Relaxed structures from a DFT study of GaEt3 adsorbed on amorphous InGaZnO4 with 6.9 OH per nm²

They can include metastable forms and reference structures, such as a clean host or a free molecule. Learned potentials proposed many of the starting structures, and made any amorphous part.

A slab (C6Ga13H29In12O55Zn12), relaxed in r2SCAN+rVV10 with the first 49 atoms held:
127
Lattice="10.829 0 0 0.3179 10.7511 0 0 0 33" pbc="T T F"
H 6.159 1.301 5.038
H 9.985 6.903 5
O 6.706 1.677 5.732
H 1.831 8.44 5.737
O 10.09 6.826 5.95
H 6.772 5.285 6.134
O 8.868 9.608 6.05
O 2.513 8.651 6.381
H 3.297 10.146 6.561
Zn 3.717 7.121 6.902
Zn 6.086 3.032 7.03
O 6.423 4.947 6.963
O 2.601 5.678 7.016
In 7.698 0.346 7.124
Zn 0.766 6.134 7.088
Ga 9.493 8.29 7.071
O 3.888 10.652 7.162
O 5.386 7.717 7.442
O 4.489 2.702 8.114
O 0.259 7.92 8.051
O 1.716 3.176 8.243
Zn 1.709 9.127 8.236
Ga 4.83 9.322 8.173
O 7.258 2.042 8.269
In 2.622 1.39 8.402
H 9.552 5.044 8.396
O 10.501 5.272 8.447
O 8.415 7.617 8.45
O 6.345 10.305 8.376
In 3.377 4.463 8.578
In 6.727 6.307 8.645
O 9.246 10.389 8.787
O 0.994 0.127 8.881
O 3.435 8.629 9.243
In 5.629 1.426 9.6
O 8.09 4.944 9.619
O 4.987 5.459 9.582
Ga 10.218 0.599 9.681
O 9.913 2.411 9.734
Zn 8.079 2.971 9.749
In 10.23 7.105 9.838
In 7.68 9.351 9.783
In 0.573 3.853 9.89
O 3.678 0.929 10.12
O 2.184 5.177 10.183
Zn 4.381 7.154 10.381
O 6.287 7.765 10.385
O 6.467 2.804 10.964
Zn 2.419 8.977 10.968
O 0.569 8.498 10.886
O 6.59 0.078 10.977
O 1.538 2.355 11.111
O 10.399 5.537 11.214
Zn 5.674 4.576 11.294
Ga 8.679 4.973 11.437
O 8.774 8.322 11.426
O 9.962 0.34 11.519
Ga 2.891 1.191 11.863
O 3.293 7.314 11.901
Ga 7.13 7.547 12.08
Ga 10.282 9.335 12.082
O 8.903 3.288 12.185
O 7.187 5.72 12.219
In 2.303 5.427 12.281
O 3.046 10.106 12.327
In 10.755 2.171 12.439
In 6.523 1.266 12.598
O 4.26 4.611 12.66
O 4.441 1.657 12.88
Zn 4.088 8.603 13.149
O 5.994 8.5 13.158
O 1.636 1.339 13.451
O 0.969 4.059 13.523
Ga 4.716 3.247 13.77
O 10.809 9.632 13.825
O 1.347 6.572 13.863
O 6.588 2.95 14.005
Ga 8.396 3.33 13.992
O 7.395 0.066 14.108
Zn 1.897 10.296 14.185
H 1.883 7.261 14.313
O 9.737 2.094 14.416
O 8.386 7.947 14.357
O 9.113 4.922 14.5
Ga 7.018 9.186 14.527
O 2.908 8.678 14.735
Zn 9.214 0.31 14.758
Ga 0.21 5.33 14.751
In 1.504 2.553 15.098
Zn 10.31 8.423 15.232
O 3.606 3.17 15.273
Ga 8.48 6.408 15.368
H 3.386 8.745 15.569
H 3.741 3.862 15.935
O 10.263 6.675 15.912
O 1.421 0.659 16.003
O 6.008 8.878 16.022
O 0.867 4.225 16.205
O 6.94 6.245 16.319
H 6.486 7.117 16.329
H 4.354 5.827 16.432
O 9.982 10.027 16.35
H 0.654 0.406 16.536
H 7.523 2.908 16.463
H 6.092 9.526 16.726
H 0.277 4.187 16.968
H 8.988 2.192 17.149
H 9.393 9.944 17.105
H 9.2 4.698 17.35
C 8.113 2.811 17.383
H 3.042 5.2 17.446
C 4.069 5.587 17.465
H 5.114 3.679 17.591
H 8.079 8.313 17.709
C 8.468 4.174 17.982
H 4.022 6.546 17.989
H 7.484 2.238 18.07
C 5.073 4.635 18.127
Ga 6.905 5.409 18.213
H 9.286 7.391 18.59
C 8.348 7.942 18.707
H 8.966 4.044 18.95
H 4.732 4.391 19.138
C 7.228 7.065 19.273
H 8.56 8.819 19.331
H 6.303 7.647 19.353
H 7.479 6.77 20.298

A slab (C6Ga13H29In12O55Zn12), relaxed in r2SCAN+rVV10 with the first 49 atoms held:
127
Lattice="10.829 0 0 0.3179 10.7511 0 0 0 33" pbc="T T F"
H 6.159 1.301 5.038
H 9.985 6.903 5
O 6.706 1.677 5.732
H 1.831 8.44 5.737
O 10.09 6.826 5.95
H 6.772 5.285 6.134
O 8.868 9.608 6.05
O 2.513 8.651 6.381
H 3.297 10.146 6.561
Zn 3.717 7.121 6.902
Zn 6.086 3.032 7.03
O 6.423 4.947 6.963
O 2.601 5.678 7.016
In 7.698 0.346 7.124
Zn 0.766 6.134 7.088
Ga 9.493 8.29 7.071
O 3.888 10.652 7.162
O 5.386 7.717 7.442
O 4.489 2.702 8.114
O 0.259 7.92 8.051
O 1.716 3.176 8.243
Zn 1.709 9.127 8.236
Ga 4.83 9.322 8.173
O 7.258 2.042 8.269
In 2.622 1.39 8.402
H 9.552 5.044 8.396
O 10.501 5.272 8.447
O 8.415 7.617 8.45
O 6.345 10.305 8.376
In 3.377 4.463 8.578
In 6.727 6.307 8.645
O 9.246 10.389 8.787
O 0.994 0.127 8.881
O 3.435 8.629 9.243
In 5.629 1.426 9.6
O 8.09 4.944 9.619
O 4.987 5.459 9.582
Ga 10.218 0.599 9.681
O 9.913 2.411 9.734
Zn 8.079 2.971 9.749
In 10.23 7.105 9.838
In 7.68 9.351 9.783
In 0.573 3.853 9.89
O 3.678 0.929 10.12
O 2.184 5.177 10.183
Zn 4.381 7.154 10.381
O 6.287 7.765 10.385
O 6.467 2.804 10.964
Zn 2.419 8.977 10.968
O 0.569 8.498 10.886
O 6.591 0.079 10.977
O 1.538 2.355 11.111
O 10.399 5.537 11.214
Zn 5.674 4.576 11.294
Ga 8.679 4.974 11.437
O 8.774 8.322 11.426
O 9.962 0.34 11.519
Ga 2.892 1.192 11.863
O 3.293 7.313 11.9
Ga 7.13 7.547 12.08
Ga 10.282 9.336 12.081
O 8.903 3.288 12.184
O 7.187 5.72 12.219
In 2.303 5.426 12.28
O 3.045 10.106 12.327
In 10.755 2.171 12.439
In 6.523 1.266 12.598
O 4.26 4.612 12.66
O 4.441 1.658 12.88
Zn 4.087 8.603 13.149
O 5.992 8.501 13.156
O 1.637 1.34 13.451
O 0.97 4.06 13.523
Ga 4.718 3.248 13.77
O 10.808 9.633 13.824
O 1.346 6.574 13.861
O 6.589 2.949 14.007
Ga 8.396 3.33 13.991
O 7.393 0.065 14.109
Zn 1.897 10.297 14.184
H 1.882 7.263 14.311
O 9.737 2.093 14.414
O 8.383 7.946 14.354
O 9.113 4.922 14.499
Ga 7.016 9.186 14.527
O 2.907 8.678 14.734
Zn 9.212 0.31 14.758
Ga 0.21 5.332 14.75
In 1.505 2.554 15.098
Zn 10.309 8.424 15.229
O 3.607 3.171 15.274
Ga 8.479 6.407 15.366
H 3.385 8.746 15.569
H 3.745 3.859 15.94
O 10.261 6.676 15.91
O 1.421 0.66 16.002
O 6.004 8.873 16.019
O 0.869 4.228 16.203
O 6.94 6.239 16.32
H 6.484 7.111 16.329
O 9.982 10.026 16.349
H 0.654 0.407 16.535
H 7.593 2.912 16.485
H 4.345 5.809 16.491
H 6.087 9.52 16.725
H 0.281 4.19 16.968
H 9.394 9.941 17.105
H 9.077 2.233 17.169
C 8.189 2.834 17.404
H 9.235 4.744 17.358
H 3.062 5.127 17.508
C 4.079 5.541 17.521
H 5.172 3.657 17.593
H 8.067 8.327 17.691
C 8.516 4.208 17.993
H 7.576 2.251 18.097
C 5.116 4.601 18.149
H 4.015 6.487 18.066
Ga 6.931 5.414 18.221
H 9.286 7.43 18.582
C 8.341 7.969 18.692
H 9.018 4.094 18.961
H 4.797 4.328 19.16
C 7.231 7.083 19.267
H 6.299 7.655 19.34
H 8.54 8.855 19.309
H 7.486 6.802 20.294

A slab (C6Ga13H29In12O55Zn12), relaxed in r2SCAN+rVV10 with the first 49 atoms held:
127
Lattice="10.829 0 0 0.3179 10.7511 0 0 0 33" pbc="T T F"
H 6.159 1.301 5.038
H 9.985 6.903 5
O 6.706 1.677 5.732
H 1.831 8.44 5.737
O 10.09 6.826 5.95
H 6.772 5.285 6.134
O 8.868 9.608 6.05
O 2.513 8.651 6.381
H 3.297 10.146 6.561
Zn 3.717 7.121 6.902
Zn 6.086 3.032 7.03
O 6.423 4.947 6.963
O 2.601 5.678 7.016
In 7.698 0.346 7.124
Zn 0.766 6.134 7.088
Ga 9.493 8.29 7.071
O 3.888 10.652 7.162
O 5.386 7.717 7.442
O 4.489 2.702 8.114
O 0.259 7.92 8.051
O 1.716 3.176 8.243
Zn 1.709 9.127 8.236
Ga 4.83 9.322 8.173
O 7.258 2.042 8.269
In 2.622 1.39 8.402
H 9.552 5.044 8.396
O 10.501 5.272 8.447
O 8.415 7.617 8.45
O 6.345 10.305 8.376
In 3.377 4.463 8.578
In 6.727 6.307 8.645
O 9.246 10.389 8.787
O 0.994 0.127 8.881
O 3.435 8.629 9.243
In 5.629 1.426 9.6
O 8.09 4.944 9.619
O 4.987 5.459 9.582
Ga 10.218 0.599 9.681
O 9.913 2.411 9.734
Zn 8.079 2.971 9.749
In 10.23 7.105 9.838
In 7.68 9.351 9.783
In 0.573 3.853 9.89
O 3.678 0.929 10.12
O 2.184 5.177 10.183
Zn 4.381 7.154 10.381
O 6.287 7.765 10.385
O 6.467 2.804 10.964
Zn 2.419 8.977 10.968
O 0.567 8.503 10.883
O 6.58 0.072 10.972
O 1.536 2.357 11.114
O 10.396 5.533 11.211
Zn 5.677 4.577 11.297
Ga 8.676 4.968 11.444
O 8.771 8.325 11.432
O 9.96 0.347 11.521
Ga 2.891 1.189 11.86
O 3.305 7.318 11.906
Ga 7.127 7.548 12.086
Ga 10.279 9.341 12.08
O 8.907 3.296 12.222
O 7.182 5.72 12.216
In 2.307 5.429 12.275
O 3.049 10.103 12.329
In 10.753 2.181 12.447
In 6.543 1.268 12.585
O 4.254 4.603 12.657
O 4.445 1.636 12.87
Zn 4.106 8.611 13.149
O 6.011 8.487 13.207
O 1.635 1.343 13.451
O 0.977 4.062 13.531
Ga 4.708 3.226 13.753
O 1.327 6.595 13.82
O 10.821 9.641 13.818
O 6.587 2.954 13.95
Ga 8.401 3.344 14.041
O 7.445 0.056 14.059
Zn 1.906 10.3 14.177
H 1.877 7.274 14.27
O 8.416 7.92 14.371
O 9.757 2.116 14.455
O 9.123 4.95 14.526
Ga 7.078 9.187 14.544
Ga 0.229 5.346 14.746
O 2.902 8.675 14.723
Zn 9.241 0.321 14.753
In 1.498 2.553 15.104
Zn 10.343 8.427 15.219
O 3.617 3.139 15.271
Ga 8.537 6.425 15.443
H 3.323 8.699 15.589
H 4.544 5.805 15.805
H 3.729 3.871 15.893
O 10.333 6.69 15.937
O 1.424 0.658 16.006
H 7.131 3.628 16.009
O 0.932 4.264 16.191
O 6.255 8.994 16.162
O 9.973 10.023 16.346
H 0.661 0.407 16.545
O 7.154 6.388 16.615
H 3.023 6.023 16.689
H 6.738 7.276 16.662
H 6.204 9.801 16.682
H 7.362 1.257 16.79
C 4.115 6.039 16.789
C 7.442 3.44 17.043
H 0.472 4.325 17.034
H 4.407 7.074 16.984
H 8.537 3.497 17.081
H 9.337 9.953 17.063
H 5.869 1.976 17.384
C 6.959 2.046 17.443
H 4.232 4.094 17.778
C 4.627 5.112 17.901
Ga 6.622 4.984 18.031
H 7.246 1.799 18.469
H 9.493 6.044 18.524
H 4.222 5.451 18.859
H 9.429 4.473 19.32
C 9.14 5.524 19.422
C 7.626 5.663 19.598
H 7.359 6.714 19.757
H 9.706 5.929 20.267
H 7.303 5.136 20.502

A slab (C6Ga13H29In12O55Zn12), relaxed in r2SCAN+rVV10 with the first 49 atoms held:
127
Lattice="10.829 0 0 0.3179 10.7511 0 0 0 33" pbc="T T F"
H 6.159 1.301 5.038
H 9.985 6.903 5
O 6.706 1.677 5.732
H 1.831 8.44 5.737
O 10.09 6.826 5.95
H 6.772 5.285 6.134
O 8.868 9.608 6.05
O 2.513 8.651 6.381
H 3.297 10.146 6.561
Zn 3.717 7.121 6.902
Zn 6.086 3.032 7.03
O 6.423 4.947 6.963
O 2.601 5.678 7.016
In 7.698 0.346 7.124
Zn 0.766 6.134 7.088
Ga 9.493 8.29 7.071
O 3.888 10.652 7.162
O 5.386 7.717 7.442
O 4.489 2.702 8.114
O 0.259 7.92 8.051
O 1.716 3.176 8.243
Zn 1.709 9.127 8.236
Ga 4.83 9.322 8.173
O 7.258 2.042 8.269
In 2.622 1.39 8.402
H 9.552 5.044 8.396
O 10.501 5.272 8.447
O 8.415 7.617 8.45
O 6.345 10.305 8.376
In 3.377 4.463 8.578
In 6.727 6.307 8.645
O 9.246 10.389 8.787
O 0.994 0.127 8.881
O 3.435 8.629 9.243
In 5.629 1.426 9.6
O 8.09 4.944 9.619
O 4.987 5.459 9.582
Ga 10.218 0.599 9.681
O 9.913 2.411 9.734
Zn 8.079 2.971 9.749
In 10.23 7.105 9.838
In 7.68 9.351 9.783
In 0.573 3.853 9.89
O 3.678 0.929 10.12
O 2.184 5.177 10.183
Zn 4.381 7.154 10.381
O 6.287 7.765 10.385
O 6.467 2.804 10.964
Zn 2.419 8.977 10.968
O 0.57 8.497 10.887
O 6.589 0.078 10.975
O 1.538 2.357 11.113
O 10.399 5.536 11.214
Zn 5.674 4.577 11.293
Ga 8.678 4.973 11.438
O 8.775 8.322 11.421
O 9.964 0.339 11.519
Ga 2.891 1.192 11.863
O 3.293 7.314 11.902
Ga 7.132 7.549 12.084
Ga 10.282 9.335 12.082
O 8.902 3.285 12.182
O 7.187 5.72 12.219
In 2.299 5.43 12.28
O 3.041 10.108 12.328
In 10.754 2.17 12.439
In 6.521 1.266 12.595
O 4.257 4.612 12.657
O 4.439 1.657 12.881
O 5.989 8.508 13.154
Zn 4.085 8.607 13.15
O 1.636 1.342 13.453
O 0.965 4.064 13.524
Ga 4.718 3.248 13.767
O 1.32 6.59 13.847
O 10.807 9.632 13.826
O 6.588 2.944 14.002
Ga 8.391 3.323 13.988
O 7.406 0.067 14.096
Zn 1.892 10.3 14.186
H 1.863 7.27 14.301
O 8.38 7.938 14.319
O 9.739 2.097 14.419
O 9.107 4.918 14.489
Ga 7.025 9.192 14.516
Ga 0.196 5.341 14.743
O 2.901 8.681 14.735
Zn 9.219 0.314 14.763
In 1.505 2.564 15.095
Zn 10.296 8.414 15.22
O 3.605 3.187 15.271
Ga 8.453 6.403 15.34
H 3.368 8.742 15.576
H 3.718 3.914 15.899
O 10.23 6.671 15.912
O 1.415 0.674 16.005
O 6.046 8.886 16.028
O 0.894 4.259 16.184
O 6.883 6.225 16.24
H 6.463 7.115 16.286
O 9.958 10.009 16.347
H 4.034 5.893 16.49
H 0.655 0.427 16.55
H 5.999 3.347 16.669
H 8.578 3.394 16.663
H 6.132 9.538 16.728
H 7.911 1.786 16.942
H 0.428 4.304 17.024
H 9.368 9.936 17.102
C 7.966 2.804 17.357
C 3.766 5.74 17.545
C 6.592 3.432 17.587
H 3.579 4.67 17.7
H 2.805 6.244 17.699
H 8.247 7.988 17.878
Ga 6.63 5.352 18.116
H 8.543 2.743 18.285
H 6.045 2.857 18.343
H 9.159 5.672 18.426
H 4.997 7.314 18.369
C 4.878 6.23 18.475
C 8.286 6.086 18.947
C 8.349 7.615 18.905
H 9.29 8.015 19.299
H 4.584 6.066 19.517
H 7.534 8.063 19.48
H 8.369 5.742 19.983

A slab (C6Ga13H29In12O55Zn12), relaxed in r2SCAN+rVV10 with the first 49 atoms held:
127
Lattice="10.829 0 0 0.3179 10.7511 0 0 0 33" pbc="T T F"
H 6.159 1.301 5.038
H 9.985 6.903 5
O 6.706 1.677 5.732
H 1.831 8.44 5.737
O 10.09 6.826 5.95
H 6.772 5.285 6.134
O 8.868 9.608 6.05
O 2.513 8.651 6.381
H 3.297 10.146 6.561
Zn 3.717 7.121 6.902
Zn 6.086 3.032 7.03
O 6.423 4.947 6.963
O 2.601 5.678 7.016
In 7.698 0.346 7.124
Zn 0.766 6.134 7.088
Ga 9.493 8.29 7.071
O 3.888 10.652 7.162
O 5.386 7.717 7.442
O 4.489 2.702 8.114
O 0.259 7.92 8.051
O 1.716 3.176 8.243
Zn 1.709 9.127 8.236
Ga 4.83 9.322 8.173
O 7.258 2.042 8.269
In 2.622 1.39 8.402
H 9.552 5.044 8.396
O 10.501 5.272 8.447
O 8.415 7.617 8.45
O 6.345 10.305 8.376
In 3.377 4.463 8.578
In 6.727 6.307 8.645
O 9.246 10.389 8.787
O 0.994 0.127 8.881
O 3.435 8.629 9.243
In 5.629 1.426 9.6
O 8.09 4.944 9.619
O 4.987 5.459 9.582
Ga 10.218 0.599 9.681
O 9.913 2.411 9.734
Zn 8.079 2.971 9.749
In 10.23 7.105 9.838
In 7.68 9.351 9.783
In 0.573 3.853 9.89
O 3.678 0.929 10.12
O 2.184 5.177 10.183
Zn 4.381 7.154 10.381
O 6.287 7.765 10.385
O 6.467 2.804 10.964
Zn 2.419 8.977 10.968
O 0.568 8.5 10.885
O 6.587 0.08 10.966
O 1.544 2.357 11.108
O 10.397 5.533 11.213
Zn 5.671 4.579 11.304
Ga 8.674 4.974 11.439
O 8.773 8.319 11.421
O 9.964 0.341 11.519
Ga 2.897 1.192 11.865
O 3.302 7.317 11.906
Ga 7.131 7.551 12.096
Ga 10.271 9.333 12.077
O 8.902 3.288 12.194
O 7.178 5.718 12.211
In 2.301 5.434 12.275
O 3.041 10.108 12.326
In 10.753 2.175 12.421
In 6.543 1.27 12.585
O 4.249 4.597 12.68
O 4.449 1.636 12.9
O 6.002 8.516 13.173
Zn 4.103 8.615 13.151
O 1.646 1.349 13.448
O 0.965 4.072 13.524
Ga 4.721 3.228 13.776
O 1.333 6.596 13.829
O 10.803 9.629 13.817
O 7.45 0.053 14.034
O 6.596 2.953 13.989
Ga 8.402 3.349 14.007
Zn 1.877 10.287 14.153
H 1.864 7.29 14.278
O 8.378 7.911 14.34
O 9.768 2.122 14.432
O 9.115 4.94 14.509
Ga 7.052 9.193 14.541
Zn 9.236 0.327 14.743
Ga 0.194 5.369 14.731
O 2.909 8.689 14.728
In 1.408 2.548 15.091
Zn 10.262 8.425 15.214
O 3.62 3.188 15.338
Ga 8.458 6.404 15.433
H 3.354 8.747 15.581
H 3.542 4.083 15.706
O 1.274 0.643 15.941
O 10.274 6.687 15.918
H 6.253 1.431 16.066
O 6.165 9.045 16.114
O 0.943 4.287 16.171
O 9.874 10.017 16.347
O 7.049 6.149 16.489
H 0.569 0.385 16.55
H 7.412 3.679 16.567
H 6.596 6.994 16.627
H 6.063 9.874 16.59
H 8.495 2.281 16.787
H 0.489 4.349 17.017
H 4.636 5.256 17.025
H 9.172 9.937 16.999
C 6.353 1.845 17.075
C 7.574 2.764 17.144
H 3.869 10.595 17.056
Ga 4.651 2.726 17.594
H 6.49 0.987 17.749
H 2.263 1.843 18.001
C 4.567 4.673 17.953
C 3.495 0.065 18.125
H 7.77 3.097 18.167
H 2.417 4.901 18.259
C 3.255 1.555 18.364
H 5.497 4.936 18.468
H 3.017 10.187 18.536
H 4.75 10.486 18.583
C 3.355 5.107 18.78
H 3.369 6.178 19.005
H 3.237 1.769 19.441
H 3.311 4.577 19.735
